Relaxed structures from a DFT study of these cases:
- HfI4 adsorbed on a full inhibitor layer of bis(dimethylamino)dimethylsilane (bound by SiMe2(NMe2)2 → SiC6H17N2* + ½ H2; 1.9 per nm²) on bare Ru(0001)
- the reaction HfI4 → HfI4* (between the inhibitors) at a full inhibitor layer of bis(dimethylamino)dimethylsilane (bound by SiMe2(NMe2)2 → SiC6H17N2* + ½ H2; 1.9 per nm²) on bare Ru(0001)
- the reaction [C6H17N2Si]* + HfI4 → I* + [C6H17N2Si]HfI3* at a full inhibitor layer of bis(dimethylamino)dimethylsilane (bound by SiMe2(NMe2)2 → SiC6H17N2* + ½ H2; 1.9 per nm²) on bare Ru(0001)
- HfI4 adsorbed on a full inhibitor layer of bis(dimethylamino)dimethylsilane (bound by SiMe2(NMe2)2 → SiC6H17N2* + ½ H2; 1.9 per nm²), less one molecule per cell, on bare Ru(0001)
- the reaction HfI4 → HfI3* + I* at a full inhibitor layer of bis(dimethylamino)dimethylsilane (bound by SiMe2(NMe2)2 → SiC6H17N2* + ½ H2; 1.9 per nm²), less one molecule per cell, on bare Ru(0001)

They can include metastable forms and reference structures, such as a clean host or a free molecule. Learned potentials proposed many of the starting structures, and made any amorphous part.

A slab (C18H51HfI4N6Ru100Si3), relaxed in r2SCAN+rVV10 with the first 50 atoms held:
183
Lattice="13.485 0 0 -6.7425 11.6784 0 0 0 30" pbc="T T F"
Ru 0 1.557 6
Ru 2.697 1.557 6
Ru 5.394 1.557 6
Ru 8.091 1.557 6
Ru 10.788 1.557 6
Ru -1.349 3.893 6
Ru 1.348 3.893 6
Ru 4.045 3.893 6
Ru 6.742 3.893 6
Ru 9.439 3.893 6
Ru -2.697 6.229 6
Ru 0 6.229 6
Ru 2.697 6.229 6
Ru 5.394 6.229 6
Ru 8.091 6.229 6
Ru -4.046 8.564 6
Ru -1.349 8.564 6
Ru 1.348 8.564 6
Ru 4.045 8.564 6
Ru 6.742 8.564 6
Ru -5.394 10.9 6
Ru -2.697 10.9 6
Ru 0 10.9 6
Ru 2.697 10.9 6
Ru 5.394 10.9 6
Ru 1.348 0.779 8.126
Ru 4.045 0.779 8.126
Ru 6.742 0.779 8.126
Ru 9.439 0.779 8.126
Ru 12.136 0.779 8.126
Ru 0 3.114 8.126
Ru 2.697 3.114 8.126
Ru 5.394 3.114 8.126
Ru 8.091 3.114 8.126
Ru 10.788 3.114 8.126
Ru -1.349 5.45 8.126
Ru 1.348 5.45 8.126
Ru 4.045 5.45 8.126
Ru 6.742 5.45 8.126
Ru 9.439 5.45 8.126
Ru -2.697 7.786 8.126
Ru 0 7.786 8.126
Ru 2.697 7.786 8.126
Ru 5.394 7.786 8.126
Ru 8.091 7.786 8.126
Ru -4.046 10.121 8.126
Ru -1.349 10.121 8.126
Ru 1.348 10.121 8.126
Ru 4.045 10.121 8.126
Ru 6.742 10.121 8.126
Ru 2.688 1.56 10.241
Ru 5.395 1.56 10.243
Ru 8.091 1.559 10.228
Ru -4.043 8.564 10.246
Ru -5.398 10.906 10.243
Ru -2.697 10.899 10.249
Ru -0.008 10.9 10.242
Ru 2.7 10.902 10.244
Ru 5.392 10.9 10.244
Ru -0.011 1.557 10.269
Ru 10.804 1.561 10.251
Ru -1.337 3.885 10.271
Ru 1.342 3.891 10.263
Ru 4.06 3.891 10.26
Ru 6.732 3.898 10.268
Ru 9.448 3.89 10.253
Ru -2.694 6.243 10.257
Ru -0.004 6.246 10.278
Ru 2.699 6.221 10.255
Ru 5.398 6.218 10.251
Ru 8.086 6.23 10.251
Ru -1.344 8.567 10.251
Ru 1.347 8.552 10.26
Ru 4.041 8.561 10.255
Ru 6.745 8.563 10.252
Ru 1.383 0.754 12.282
Ru 4.031 0.753 12.281
Ru 6.747 0.757 12.267
Ru 9.4 0.785 12.259
Ru 2.685 3.098 12.27
Ru 8.104 3.103 12.264
Ru 10.758 3.121 12.346
Ru -1.35 5.459 12.289
Ru 1.343 5.459 12.284
Ru 9.436 5.452 12.272
Ru 2.71 7.782 12.289
Ru 5.383 7.814 12.282
Ru 8.098 7.819 12.274
Ru -4.062 10.135 12.296
Ru 1.365 10.142 12.288
Ru 4.047 10.076 12.273
Ru 6.752 10.095 12.283
Ru -1.383 10.162 12.278
Ru 12.117 0.718 12.377
Ru 0.03 3.091 12.409
Ru 5.418 3.067 12.373
Ru 4.014 5.449 12.359
Ru 6.76 5.475 12.379
Ru -2.68 7.776 12.369
Ru 0.022 7.832 12.394
H 1.616 9.939 14.277
C 10.525 3.122 14.482
C 3.825 5.379 14.512
C -2.607 7.322 14.475
H 9.794 0.453 14.64
N 11.934 0.505 14.64
N 5.521 2.933 14.645
N 6.736 5.644 14.648
H -2.412 6.252 14.647
H 5.579 7.444 14.648
H -0.066 10.576 14.626
H 4.405 1.151 14.745
H 7.608 2.547 14.745
H 3.448 2.629 14.659
H 7.339 7.669 14.72
H -3.887 9.663 14.714
H 3.856 10.545 14.662
H 1.54 1.57 14.796
H 9.597 2.637 14.8
N -0.034 2.998 14.755
H 2.941 4.82 14.832
H 0.793 4.902 14.828
H 8.811 5.874 14.829
N 0.187 8.483 14.85
H 6.577 1.136 14.866
H 10.5 4.135 14.9
H -0.969 4.902 14.889
H 3.708 6.39 14.917
H -3.613 7.496 14.878
H 2.16 7.783 14.854
C 0.692 9.852 14.914
H 6.071 10.288 14.861
H -6.256 11.613 14.884
H 8.258 4.219 15.009
C 3.906 11.575 15.048
C 4.335 2.19 15.101
C 6.509 7.043 15.073
C 6.676 2.185 15.172
Si 11.915 2.207 15.2
C -0.076 4.386 15.242
Si 5.345 4.646 15.184
C 8.021 5.246 15.247
C 6.24 11.313 15.219
C 1.137 2.379 15.408
H 0.977 6.597 15.402
C 1.24 7.645 15.437
H 1.905 3.141 15.513
Si -1.47 8.267 15.555
H -3.74 11.171 15.616
C -3.555 10.091 15.668
N -2.145 9.834 15.891
H 1.073 10.104 15.919
H 3.82 11.529 16.143
H 4.251 2.178 16.199
H 6.46 7.119 16.168
H 6.72 2.23 16.269
H -0.034 4.431 16.339
H 8.012 5.382 16.336
H 6.194 11.31 16.315
H 0.902 2.008 16.414
H 1.447 7.93 16.479
H -4.193 9.682 16.471
H -1.749 11.633 16.913
C 11.806 2.163 17.082
C 5.405 4.609 17.068
H -0.839 6.372 17.088
C -1.671 10.55 17.065
C -1.224 7.387 17.2
H -0.626 10.32 17.276
H 10.799 1.846 17.368
H -1.549 3.168 17.492
H 4.542 4.064 17.458
H 6.303 4.155 17.495
H 5.333 5.625 17.467
H 12.511 1.504 17.591
H -2.2 7.313 17.687
H -0.558 7.915 17.888
I 4.431 8.884 17.947
H -2.255 10.299 17.964
I 8.287 7.111 18.972
I -5.631 11.404 19.166
Hf 6.576 9.08 19.554
I 5.794 8.863 22.09

A slab (C18H51HfI4N6Ru100Si3), relaxed in r2SCAN+rVV10 with the first 50 atoms held:
183
Lattice="13.485 0 0 -6.7425 11.6784 0 0 0 30" pbc="T T F"
Ru 0 1.557 6
Ru 2.697 1.557 6
Ru 5.394 1.557 6
Ru 8.091 1.557 6
Ru 10.788 1.557 6
Ru -1.349 3.893 6
Ru 1.348 3.893 6
Ru 4.045 3.893 6
Ru 6.742 3.893 6
Ru 9.439 3.893 6
Ru -2.697 6.229 6
Ru 0 6.229 6
Ru 2.697 6.229 6
Ru 5.394 6.229 6
Ru 8.091 6.229 6
Ru -4.046 8.564 6
Ru -1.349 8.564 6
Ru 1.348 8.564 6
Ru 4.045 8.564 6
Ru 6.742 8.564 6
Ru -5.394 10.9 6
Ru -2.697 10.9 6
Ru 0 10.9 6
Ru 2.697 10.9 6
Ru 5.394 10.9 6
Ru 1.348 0.779 8.126
Ru 4.045 0.779 8.126
Ru 6.742 0.779 8.126
Ru 9.439 0.779 8.126
Ru 12.136 0.779 8.126
Ru 0 3.114 8.126
Ru 2.697 3.114 8.126
Ru 5.394 3.114 8.126
Ru 8.091 3.114 8.126
Ru 10.788 3.114 8.126
Ru -1.349 5.45 8.126
Ru 1.348 5.45 8.126
Ru 4.045 5.45 8.126
Ru 6.742 5.45 8.126
Ru 9.439 5.45 8.126
Ru -2.697 7.786 8.126
Ru 0 7.786 8.126
Ru 2.697 7.786 8.126
Ru 5.394 7.786 8.126
Ru 8.091 7.786 8.126
Ru -4.046 10.121 8.126
Ru -1.349 10.121 8.126
Ru 1.348 10.121 8.126
Ru 4.045 10.121 8.126
Ru 6.742 10.121 8.126
Ru 2.695 1.556 10.248
Ru 8.088 1.553 10.239
Ru -1.35 8.583 10.213
Ru -5.399 10.907 10.239
Ru 2.698 10.901 10.242
Ru 5.393 10.903 10.245
Ru -0.01 1.56 10.268
Ru 5.394 1.562 10.251
Ru 10.8 1.559 10.254
Ru -1.345 3.88 10.253
Ru 1.346 3.889 10.255
Ru 4.057 3.892 10.265
Ru 6.727 3.903 10.273
Ru 9.443 3.891 10.259
Ru -2.702 6.226 10.253
Ru 0.001 6.232 10.253
Ru 2.706 6.222 10.25
Ru 5.398 6.219 10.254
Ru 8.086 6.225 10.251
Ru -4.047 8.564 10.252
Ru 1.347 8.561 10.258
Ru 4.042 8.565 10.259
Ru 6.744 8.568 10.251
Ru -2.682 10.901 10.253
Ru -0.014 10.895 10.251
Ru 6.742 0.723 12.282
Ru 1.392 0.767 12.279
Ru 4.043 0.756 12.296
Ru 9.4 0.762 12.267
Ru 2.693 3.085 12.275
Ru 8.099 3.107 12.267
Ru -1.355 5.442 12.274
Ru 1.351 5.476 12.273
Ru 9.444 5.47 12.283
Ru -2.71 7.787 12.323
Ru -0.001 7.789 12.322
Ru 2.683 7.8 12.297
Ru 5.382 7.824 12.278
Ru 8.116 7.821 12.276
Ru -4.086 10.147 12.29
Ru 1.382 10.134 12.298
Ru 4.021 10.086 12.286
Ru 6.761 10.102 12.283
Ru 12.132 0.736 12.372
Ru 0.023 3.127 12.385
Ru 5.4 3.087 12.383
Ru 10.748 3.124 12.36
Ru 4.015 5.457 12.357
Ru 6.773 5.5 12.385
Ru -1.346 10.118 12.417
C -1.398 8.656 13.984
H -0.512 7.886 14.123
H -2.343 7.959 14.131
H 7.729 3.049 14.451
C 10.544 3.135 14.513
C 3.843 5.483 14.51
H 5.483 7.535 14.513
N 12.069 0.597 14.635
H 9.94 0.498 14.714
H 6.985 1.463 14.71
N 5.624 3.064 14.65
N -0.026 3.236 14.664
H -1.099 5.083 14.668
N 6.754 5.805 14.658
H 7.231 7.866 14.669
H 4.021 10.609 14.718
H 0.641 0.071 14.779
H 0.666 5.234 14.752
H -3.688 10.142 14.771
H 4.753 1.158 14.907
H 9.648 2.617 14.863
H 2.026 3.41 14.893
H 10.488 4.16 14.892
H 2.977 4.921 14.864
H 8.79 6.264 14.903
H 3.696 6.504 14.881
H 6.257 10.405 14.862
H 1.459 1.754 14.979
C 6.94 2.519 14.999
C 6.416 7.207 14.998
H 3.633 2.513 15.1
C -0.19 4.641 15.096
H 1.319 11.041 15.14
C 4.071 11.64 15.097
Si 12.013 2.311 15.183
H 8.416 4.565 15.17
Si 5.377 4.772 15.184
C 6.42 11.444 15.182
C 4.64 2.174 15.308
C 1.228 2.774 15.275
C 8.053 5.57 15.329
H 1.986 8.607 15.268
Si -1.253 9.112 15.82
C -3.633 10.5 15.806
H -3.973 11.545 15.802
H 7.152 2.601 16.076
H 6.292 7.335 16.083
C 0.853 10.875 16.127
H -0.242 4.71 16.192
C 1.415 8.542 16.212
H 0.036 11.588 16.234
H 4.025 11.605 16.194
H 1.016 7.528 16.286
N 0.353 9.527 16.267
N -2.281 10.41 16.311
H 6.438 11.47 16.279
H 4.809 2.141 16.393
H 1.203 2.86 16.371
H 7.972 5.761 16.406
H -4.352 9.917 16.41
H -1.081 6.696 16.531
H -2.746 7.264 16.507
C -1.719 7.552 16.756
H 1.604 11.085 16.903
H 2.115 8.687 17.044
C 12.065 2.26 17.068
C 5.43 4.749 17.067
H 5.407 5.776 17.443
H -0.559 1.74 17.495
H 11.166 1.771 17.452
H -1.426 3.275 17.472
H 4.539 4.258 17.467
H 6.305 4.261 17.505
C -2.205 10.843 17.698
H 4.248 0.22 17.781
H -1.672 7.728 17.835
H -1.189 10.735 18.079
I 4.896 9.305 18.281
H -2.88 10.267 18.351
I 8.631 7.296 19.113
Hf 6.32 8.09 20.193
I 4.97 5.976 21.103
I 6.803 9.813 22.169

A slab (C18H51N6Ru100Si3), relaxed in r2SCAN+rVV10 with the first 50 atoms held:
178
Lattice="13.485 0 0 -6.7425 11.6784 0 0 0 25" pbc="T T F"
Ru 0 1.557 6
Ru 2.697 1.557 6
Ru 5.394 1.557 6
Ru 8.091 1.557 6
Ru 10.788 1.557 6
Ru -1.349 3.893 6
Ru 1.348 3.893 6
Ru 4.045 3.893 6
Ru 6.742 3.893 6
Ru 9.439 3.893 6
Ru -2.697 6.229 6
Ru 0 6.229 6
Ru 2.697 6.229 6
Ru 5.394 6.229 6
Ru 8.091 6.229 6
Ru -4.046 8.564 6
Ru -1.349 8.564 6
Ru 1.348 8.564 6
Ru 4.045 8.564 6
Ru 6.742 8.564 6
Ru -5.394 10.9 6
Ru -2.697 10.9 6
Ru 0 10.9 6
Ru 2.697 10.9 6
Ru 5.394 10.9 6
Ru 1.348 0.779 8.126
Ru 4.045 0.779 8.126
Ru 6.742 0.779 8.126
Ru 9.439 0.779 8.126
Ru 12.136 0.779 8.126
Ru 0 3.114 8.126
Ru 2.697 3.114 8.126
Ru 5.394 3.114 8.126
Ru 8.091 3.114 8.126
Ru 10.788 3.114 8.126
Ru -1.349 5.45 8.126
Ru 1.348 5.45 8.126
Ru 4.045 5.45 8.126
Ru 6.742 5.45 8.126
Ru 9.439 5.45 8.126
Ru -2.697 7.786 8.126
Ru 0 7.786 8.126
Ru 2.697 7.786 8.126
Ru 5.394 7.786 8.126
Ru 8.091 7.786 8.126
Ru -4.046 10.121 8.126
Ru -1.349 10.121 8.126
Ru 1.348 10.121 8.126
Ru 4.045 10.121 8.126
Ru 6.742 10.121 8.126
Ru 2.694 1.556 10.248
Ru 8.088 1.554 10.238
Ru 2.705 6.221 10.249
Ru -1.35 8.583 10.214
Ru 6.744 8.567 10.25
Ru -5.398 10.906 10.238
Ru 2.698 10.901 10.243
Ru 5.393 10.902 10.244
Ru -0.01 1.56 10.268
Ru 5.395 1.561 10.251
Ru 10.801 1.559 10.254
Ru -1.345 3.88 10.254
Ru 1.345 3.889 10.255
Ru 4.056 3.892 10.264
Ru 6.727 3.905 10.273
Ru 9.444 3.891 10.259
Ru -2.702 6.226 10.255
Ru 0.001 6.231 10.253
Ru 5.398 6.218 10.254
Ru 8.087 6.225 10.251
Ru -4.046 8.563 10.252
Ru 1.347 8.561 10.258
Ru 4.042 8.566 10.257
Ru -2.681 10.902 10.253
Ru -0.014 10.895 10.25
Ru 6.744 0.724 12.281
Ru 1.394 0.767 12.279
Ru 4.043 0.756 12.296
Ru 9.401 0.761 12.266
Ru 2.692 3.084 12.275
Ru 8.099 3.11 12.266
Ru -1.357 5.441 12.277
Ru 1.35 5.475 12.273
Ru 9.443 5.469 12.286
Ru -2.708 7.787 12.325
Ru 0 7.788 12.321
Ru 2.683 7.8 12.294
Ru 5.381 7.825 12.275
Ru 8.119 7.819 12.277
Ru -4.086 10.146 12.289
Ru 1.382 10.134 12.297
Ru 4.021 10.086 12.285
Ru 6.763 10.098 12.281
Ru 12.132 0.731 12.372
Ru 0.022 3.124 12.387
Ru 5.397 3.091 12.378
Ru 10.747 3.119 12.361
Ru 4.012 5.457 12.357
Ru 6.772 5.504 12.388
Ru -1.344 10.118 12.418
C -1.381 8.662 13.996
H -0.497 7.888 14.128
H -2.322 7.971 14.151
H 7.727 3.154 14.435
C 10.526 3.082 14.514
C 3.821 5.485 14.511
H 5.426 7.537 14.482
N 12.097 0.566 14.647
N 5.627 3.084 14.642
H 7.044 1.532 14.659
N -0.043 3.231 14.675
H -1.146 5.059 14.65
N 6.724 5.834 14.691
H 7.159 7.902 14.701
H 4.077 10.557 14.7
H 0.684 0.092 14.761
H 9.976 0.427 14.81
H 9.637 2.537 14.843
H 0.614 5.239 14.774
H -3.669 10.125 14.78
H 6.336 10.398 14.821
H 4.787 1.162 14.882
H 2.012 3.421 14.891
H 10.438 4.1 14.905
H 2.956 4.917 14.857
H 3.661 6.506 14.876
H 1.452 1.769 15.033
C 6.963 2.578 14.972
H 8.75 6.327 14.954
C 6.346 7.232 15.004
H 1.263 11.185 15.037
H 3.651 2.498 15.113
C -0.239 4.633 15.1
C 4.127 11.569 15.129
Si 12.009 2.28 15.184
Si 5.354 4.781 15.189
H 2.024 8.745 15.197
C 6.473 11.434 15.164
C 4.668 2.17 15.301
C 1.216 2.796 15.296
H 8.394 4.632 15.272
C 8.014 5.639 15.39
Si -1.193 9.154 15.816
C -3.616 10.481 15.815
H -3.974 11.52 15.815
C 0.813 11.025 16.032
H 6.692 0.005 16.115
H 7.181 2.641 16.05
H 6.17 7.366 16.083
H -0.32 4.704 16.194
C 1.518 8.731 16.179
N 0.401 9.655 16.227
H 4.133 11.477 16.224
N -2.262 10.416 16.315
H 6.5 11.436 16.263
H 4.852 2.123 16.383
H 1.193 2.916 16.388
H 1.189 7.707 16.368
H -4.322 9.884 16.42
H 7.911 5.861 16.46
H -0.931 6.755 16.538
H -2.6 7.297 16.644
C -1.561 7.602 16.807
H 1.551 11.315 16.795
H 2.259 8.995 16.945
C 12.058 2.222 17.07
C 5.398 4.703 17.075
H 11.149 1.748 17.449
H 4.474 4.255 17.449
H -0.575 1.681 17.49
H -1.411 3.233 17.484
H 6.233 4.129 17.485
H 5.454 5.707 17.501
C -2.18 10.863 17.695
H 4.239 0.231 17.775
H -1.43 7.79 17.876
H -1.155 10.791 18.061
H -2.825 10.271 18.364

A slab (C18H51N6Ru100Si3), relaxed in r2SCAN+rVV10 with the first 50 atoms held:
178
Lattice="13.485 0 0 -6.7425 11.6784 0 0 0 25" pbc="T T F"
Ru 0 1.557 6
Ru 2.697 1.557 6
Ru 5.394 1.557 6
Ru 8.091 1.557 6
Ru 10.788 1.557 6
Ru -1.349 3.893 6
Ru 1.348 3.893 6
Ru 4.045 3.893 6
Ru 6.742 3.893 6
Ru 9.439 3.893 6
Ru -2.697 6.229 6
Ru 0 6.229 6
Ru 2.697 6.229 6
Ru 5.394 6.229 6
Ru 8.091 6.229 6
Ru -4.046 8.564 6
Ru -1.349 8.564 6
Ru 1.348 8.564 6
Ru 4.045 8.564 6
Ru 6.742 8.564 6
Ru -5.394 10.9 6
Ru -2.697 10.9 6
Ru 0 10.9 6
Ru 2.697 10.9 6
Ru 5.394 10.9 6
Ru 1.348 0.779 8.126
Ru 4.045 0.779 8.126
Ru 6.742 0.779 8.126
Ru 9.439 0.779 8.126
Ru 12.136 0.779 8.126
Ru 0 3.114 8.126
Ru 2.697 3.114 8.126
Ru 5.394 3.114 8.126
Ru 8.091 3.114 8.126
Ru 10.788 3.114 8.126
Ru -1.349 5.45 8.126
Ru 1.348 5.45 8.126
Ru 4.045 5.45 8.126
Ru 6.742 5.45 8.126
Ru 9.439 5.45 8.126
Ru -2.697 7.786 8.126
Ru 0 7.786 8.126
Ru 2.697 7.786 8.126
Ru 5.394 7.786 8.126
Ru 8.091 7.786 8.126
Ru -4.046 10.121 8.126
Ru -1.349 10.121 8.126
Ru 1.348 10.121 8.126
Ru 4.045 10.121 8.126
Ru 6.742 10.121 8.126
Ru 2.699 1.555 10.247
Ru 8.085 1.558 10.245
Ru -2.697 6.223 10.249
Ru -0.008 6.229 10.244
Ru -4.04 8.567 10.245
Ru -1.356 8.57 10.242
Ru 1.33 8.561 10.241
Ru 6.745 8.57 10.241
Ru -5.393 10.903 10.247
Ru 2.697 10.903 10.242
Ru 5.391 10.904 10.246
Ru -0.011 1.555 10.264
Ru 5.393 1.566 10.256
Ru 10.799 1.56 10.251
Ru -1.348 3.879 10.253
Ru 1.349 3.884 10.253
Ru 4.06 3.893 10.27
Ru 6.731 3.909 10.282
Ru 9.442 3.888 10.253
Ru 2.704 6.223 10.254
Ru 5.398 6.218 10.254
Ru 8.087 6.228 10.254
Ru 4.043 8.567 10.261
Ru -2.682 10.905 10.263
Ru -0.015 10.894 10.255
Ru 1.386 0.75 12.278
Ru 4.029 0.783 12.292
Ru 6.753 0.766 12.278
Ru 9.401 0.772 12.269
Ru 2.709 3.08 12.278
Ru 8.099 3.109 12.278
Ru 1.348 5.442 12.258
Ru -1.361 5.467 12.272
Ru 9.447 5.473 12.283
Ru -2.71 7.76 12.283
Ru 0.017 7.766 12.335
Ru 2.675 7.824 12.291
Ru 5.39 7.83 12.277
Ru 8.145 7.83 12.274
Ru -4.069 10.134 12.293
Ru 1.378 10.144 12.274
Ru 4.031 10.1 12.275
Ru 6.762 10.11 12.283
Ru 12.121 0.73 12.388
Ru 0.023 3.102 12.363
Ru 5.405 3.108 12.409
Ru 10.758 3.135 12.367
Ru 4.012 5.465 12.358
Ru 6.772 5.526 12.387
Ru -1.356 10.097 12.403
C 0.785 7.912 14.342
H 5.356 7.619 14.433
H 1.583 8.677 14.441
C 10.624 3.248 14.529
H 7.757 3.352 14.47
C 3.812 5.535 14.513
H 6.058 0.289 14.644
N 0.065 3.122 14.634
H 7.085 8.059 14.61
N 11.952 0.605 14.678
H 9.815 0.686 14.667
H 2.143 3.086 14.695
N 5.678 3.228 14.746
H -0.83 5.049 14.688
H 0.939 5.026 14.683
N 6.726 5.975 14.678
N -1.299 9.979 14.746
H 3.769 10.739 14.74
H -2.426 6.862 14.754
H 1.214 6.994 14.759
H 1.425 1.505 14.869
H 4.45 1.509 14.91
H 7.187 1.742 14.892
H 9.696 2.812 14.908
H 10.649 4.287 14.875
H 2.995 4.898 14.864
H 3.582 6.544 14.874
C 6.303 7.368 14.945
H -3.359 9.518 14.926
H 5.963 10.345 14.924
H -2.987 11.235 14.934
H 8.706 6.599 14.953
H 0.633 10.838 14.954
H -6.281 11.582 14.952
C 10.628 0.091 15.101
C 7.041 2.799 15.093
C 0.047 4.528 15.077
Si 12.041 2.326 15.187
C 1.309 2.548 15.157
Si 5.375 4.93 15.216
H 8.486 4.876 15.203
C -0.41 11.064 15.193
C -2.644 10.26 15.29
C 6.193 11.357 15.279
C 8.03 5.845 15.367
Si -0.611 8.429 15.423
C 4.706 2.394 15.493
H 3.788 2.95 15.664
C -2.031 7.249 15.701
H 6.133 7.537 16.021
H 10.532 0.092 16.197
H 7.279 2.998 16.15
H 0.069 4.608 16.174
H -2.861 7.718 16.232
H 1.375 2.653 16.251
H -1.69 6.404 16.305
H -0.506 11.247 16.274
H 7.921 6.018 16.446
H 1.995 9.091 16.409
H -2.635 10.263 16.392
H 6.132 11.37 16.376
H 5.112 2.101 16.468
N 0.014 8.742 17.021
C 12.143 2.303 17.073
C 5.412 4.955 17.106
C 1.354 9.221 17.281
H -0.458 1.801 17.475
H 11.266 1.808 17.495
H -1.348 3.324 17.461
H 4.527 4.454 17.506
H 6.289 4.478 17.55
H 5.379 5.983 17.473
H 1.368 10.288 17.559
H -1.814 8.456 18.022
H 1.806 8.665 18.113
C -0.818 8.86 18.2
H -0.93 9.906 18.527
H -0.378 8.308 19.043

A slab (C18H51HfI4N6Ru100Si3), relaxed in r2SCAN+rVV10 with the first 50 atoms held:
183
Lattice="13.485 0 0 -6.7425 11.6784 0 0 0 30" pbc="T T F"
Ru 0 1.557 6
Ru 2.697 1.557 6
Ru 5.394 1.557 6
Ru 8.091 1.557 6
Ru 10.788 1.557 6
Ru -1.349 3.893 6
Ru 1.348 3.893 6
Ru 4.045 3.893 6
Ru 6.742 3.893 6
Ru 9.439 3.893 6
Ru -2.697 6.229 6
Ru 0 6.229 6
Ru 2.697 6.229 6
Ru 5.394 6.229 6
Ru 8.091 6.229 6
Ru -4.046 8.564 6
Ru -1.349 8.564 6
Ru 1.348 8.564 6
Ru 4.045 8.564 6
Ru 6.742 8.564 6
Ru -5.394 10.9 6
Ru -2.697 10.9 6
Ru 0 10.9 6
Ru 2.697 10.9 6
Ru 5.394 10.9 6
Ru 1.348 0.779 8.126
Ru 4.045 0.779 8.126
Ru 6.742 0.779 8.126
Ru 9.439 0.779 8.126
Ru 12.136 0.779 8.126
Ru 0 3.114 8.126
Ru 2.697 3.114 8.126
Ru 5.394 3.114 8.126
Ru 8.091 3.114 8.126
Ru 10.788 3.114 8.126
Ru -1.349 5.45 8.126
Ru 1.348 5.45 8.126
Ru 4.045 5.45 8.126
Ru 6.742 5.45 8.126
Ru 9.439 5.45 8.126
Ru -2.697 7.786 8.126
Ru 0 7.786 8.126
Ru 2.697 7.786 8.126
Ru 5.394 7.786 8.126
Ru 8.091 7.786 8.126
Ru -4.046 10.121 8.126
Ru -1.349 10.121 8.126
Ru 1.348 10.121 8.126
Ru 4.045 10.121 8.126
Ru 6.742 10.121 8.126
Ru 8.089 1.557 10.248
Ru 10.794 1.556 10.221
Ru 8.094 6.218 10.226
Ru -4.05 8.576 10.249
Ru -1.35 8.564 10.227
Ru 6.752 8.57 10.238
Ru -2.688 10.908 10.217
Ru 0.013 10.9 10.24
Ru 5.385 10.906 10.21
Ru -0.005 1.558 10.269
Ru 2.7 1.562 10.256
Ru 5.397 1.566 10.254
Ru -1.339 3.877 10.268
Ru 1.346 3.886 10.281
Ru 4.051 3.894 10.276
Ru 6.73 3.899 10.262
Ru 9.449 3.88 10.259
Ru -2.692 6.234 10.26
Ru -0.012 6.233 10.275
Ru 2.709 6.215 10.255
Ru 5.387 6.211 10.264
Ru 1.333 8.567 10.256
Ru 4.043 8.567 10.251
Ru -5.398 10.897 10.265
Ru 2.688 10.897 10.255
Ru 6.748 0.747 12.258
Ru 1.369 0.774 12.304
Ru 4.038 0.802 12.273
Ru 9.454 0.77 12.294
Ru 12.129 0.77 12.286
Ru 2.713 3.084 12.296
Ru 8.08 3.102 12.283
Ru 10.807 3.143 12.318
Ru -1.363 5.416 12.325
Ru 1.345 5.461 12.295
Ru 6.757 5.473 12.293
Ru 9.426 5.452 12.278
Ru -2.645 7.782 12.284
Ru 2.666 7.789 12.292
Ru 5.372 7.794 12.278
Ru 8.112 7.789 12.334
Ru -1.311 10.122 12.284
Ru 1.34 10.144 12.288
Ru 4.034 10.119 12.294
Ru 6.748 10.178 12.344
Ru 0.041 3.046 12.416
Ru 5.4 3.084 12.396
Ru 4.072 5.416 12.397
Ru 0.042 7.769 12.376
Ru -4.027 10.163 12.385
C 1.187 7.218 14.127
H 9.621 1.703 14.198
H 7.746 2.296 14.156
H 1.409 6.122 14.249
C 11.026 4.02 14.257
H -1.769 4.909 14.33
H 2.215 7.69 14.273
H 6.069 0.783 14.541
Hf 7.999 9.479 14.482
C 4.245 5.459 14.573
H 1.654 9.828 14.645
H 3.005 11.624 14.616
H 1.767 1.495 14.695
N 0.084 2.778 14.739
N 5.819 2.869 14.749
H 7.586 4.03 14.707
H 10.093 4.378 14.704
I 8.182 6.565 14.72
I 5.073 9.182 14.666
I -2.546 9.814 14.663
H 4.841 6.356 14.756
H 0.193 0.679 14.88
C 7.268 3.007 14.876
H 1.782 4.022 14.863
H 3.238 5.69 14.936
C 9.88 0.97 14.988
H 4.426 1.284 14.955
H -1.893 6.962 15.03
C 5.48 1.495 15.143
H 0.232 4.835 15.112
C 0.776 1.554 15.172
C 0.793 3.93 15.318
N 11.242 1.192 15.409
Si -1.604 2.813 15.353
H 0.813 11.148 15.468
C 1.268 10.161 15.62
Si 4.896 4.146 15.675
H 9.155 1.12 15.802
Si 0.369 7.53 15.82
H 7.642 2.691 15.857
C -1.36 6.855 15.976
H 2.981 2.527 16.097
N 0.309 9.23 16.139
H 5.704 1.295 16.201
H -1.38 5.804 16.244
H 0.924 1.538 16.26
H 3.116 7.539 16.34
H 2.135 10.295 16.289
H 0.906 3.825 16.402
H 4.455 11.085 16.516
H 5.595 6.843 16.622
C 11.478 0.45 16.651
C 3.619 3.199 16.662
H -1.936 7.394 16.733
H 12.526 0.467 16.942
N 5.993 4.788 16.868
N 1.309 6.717 17.043
C -1.572 3.331 17.164
H 2.98 3.929 17.166
H -1.242 4.348 17.344
C 2.671 7.161 17.262
I -5.409 10.097 17.275
H -0.703 10.625 17.346
H 4.109 2.607 17.439
C 6.02 6.155 17.35
C -0.192 9.657 17.434
H 10.876 0.846 17.481
H 6.433 2.851 17.593
H 10.894 3.246 17.557
H 3.297 6.331 17.608
H 7.048 6.481 17.555
H -0.941 2.676 17.771
H -0.915 8.944 17.834
C 6.543 3.899 17.875
H 7.615 4.093 18.027
H 2.735 7.959 18.021
H -0.32 5.987 18.162
H 0.616 9.77 18.172
C 0.739 6.208 18.275
H 5.457 6.264 18.29
H 1.245 5.285 18.591
H 6.046 4.029 18.848
H 0.839 6.93 19.102
